Relaxed crystal structures

GeSi2S6 (C2/c), relaxed in HSE06:
{"group": "C2/c", "cell": {"a": 12.463, "b": 12.777, "c": 5.871, "beta": 116.65}, "sites": [["Ge", "4e", 0, 0.2147, 0.25], ["Si", "8f", 0.2236, 0.4195, 0.3581], ["S", "8f", 0.0974, 0.1064, 0.5805], ["S", "8f", 0.1186, 0.295, 0.1158], ["S", "8f", 0.1755, 0.4326, 0.662]]}

KYGeS4 (P21), relaxed in HSE06:
{"group": "P2_1", "cell": {"a": 6.522, "b": 6.69, "c": 8.719, "beta": 107.04}, "sites": [["K", "2a", 0.232, 0, 0.4343], ["Y", "2a", 0.2712, 0.0193, 0.9494], ["Ge", "2a", 0.2727, 0.4833, 0.1713], ["S", "2a", 0.0649, 0.4131, 0.928], ["S", "2a", 0.0683, 0.4816, 0.3295], ["S", "2a", 0.4785, 0.7477, 0.7832], ["S", "2a", 0.4778, 0.7521, 0.1963]]}

InGeS3 (P-31m), relaxed in HSE06:
{"group": "P-31m", "cell": {"a": 6.312, "c": 7.646}, "sites": [["In", "2c", "1/3", "2/3", 0], ["Ge", "2e", 0, 0, 0.1526], ["S", "6k", 0.343, 0, 0.2198]]}

InGeS3 (R-3), relaxed in HSE06:
{"group": "R-3", "cell": {"a": 6.313, "c": 21.707}, "sites": [["In", "6c", 0, 0, 0.3335], ["Ge", "6c", 0, 0, 0.0538], ["S", "18f", 0.3434, 0.0005, 0.0773]]}

Na4SnGe2S6 (C2), relaxed in HSE06:
{"group": "C2", "cell": {"a": 6.937, "b": 11.993, "c": 7.674, "beta": 105.72}, "sites": [["Na", "2a", 0, 0.0005, 0], ["Na", "2a", 0, 0.3346, 0], ["Na", "2b", 0, 0.1514, 0.5], ["Na", "2b", 0, 0.5, 0.5], ["Sn", "2a", 0, 0.656, 0], ["Ge", "4c", 0.0631, 0.8237, 0.6621], ["S", "4c", 0.205, 0.814, 0.2278], ["S", "4c", 0.2362, 0.978, 0.7443], ["S", "4c", 0.2498, 0.6731, 0.755]]}

CuAlGeS4 (I-4), relaxed in HSE06:
{"group": "I-4", "cell": {"a": 5.405, "c": 9.963}, "sites": [["Cu", "2a", 0, 0, 0], ["Al", "2b", 0, 0, 0.5], ["Ge", "2c", 0, 0.5, 0.25], ["S", "8g", 0.2391, 0.2504, 0.3716]]}
